RbAu3BrICl2 (P4/mmm)

RbAu3BrICl2 was built from KTl3BrI3 (Pm-3m; itself a randomly generated crystal) by replacing Tl by Cs, then replacing 66.7% of the I by Cl in an ordered pattern, then replacing K by Rb, then replacing Cs by Au.

How was it computed?
We optimised the atoms and lattice with plane-wave PBEsol in VASP, keeping the symmetry. For comparison we relaxed it with the machine-learned potential PET-OMat-S.

Computing times, on virtual CPUs of a shared server
Method | k-points | One run
PBEsol (VASP) | 6×6×6 | 3.4 min on 1 CPU
r2SCAN (VASP) | 6×6×6 | 5.1 min on 2 CPUs
PET-OMat-S | n/a | under 1 s on 1 CPU
One run is the wall time to compute the 8-atom cell from scratch, at fixed geometry with those k-points, plus any analysis of its bands, orbitals and charges, which differs between methods.

The cell's proportions changed by 24% as it relaxed. A machine-learned potential finds that this structure, once disturbed, distorts and gains at least 344 meV per atom. The density of states is a broadened average over interpolated bands, and can be 20% or more from the value at the Fermi level itself. The formation energy's elemental references include the Br2 molecule and the I2 molecule.

Where are the atoms?
Tetragonal, P4/mmm (No. 123), with a = 5.603 Å, c = 6.850 Å
Rb 1d (1/2, 1/2, 1/2)
Br 1a (0, 0, 0)
Cl 2e (0, 1/2, 1/2)
I 1c (1/2, 1/2, 0)
Au 1b (0, 0, 1/2), 2f (0, 1/2, 0)

What is known of its stability?
At 0 K, PBEsol finds almost no stiffness against one strain.

What does the calculation predict?
Property | Method and value
Formation energy (eV/atom) | PBEsol gives −0.241, PET-OMat-S gives −0.358
Volume per atom (Å³) | PBEsol gives 26.88, PET-OMat-S gives 31.67
Bulk modulus (GPa) | PET-OMat-S gives 17
Density of states at E_F (states/eV per atom) | PBEsol gives 0.25

It has no band gap in PBEsol.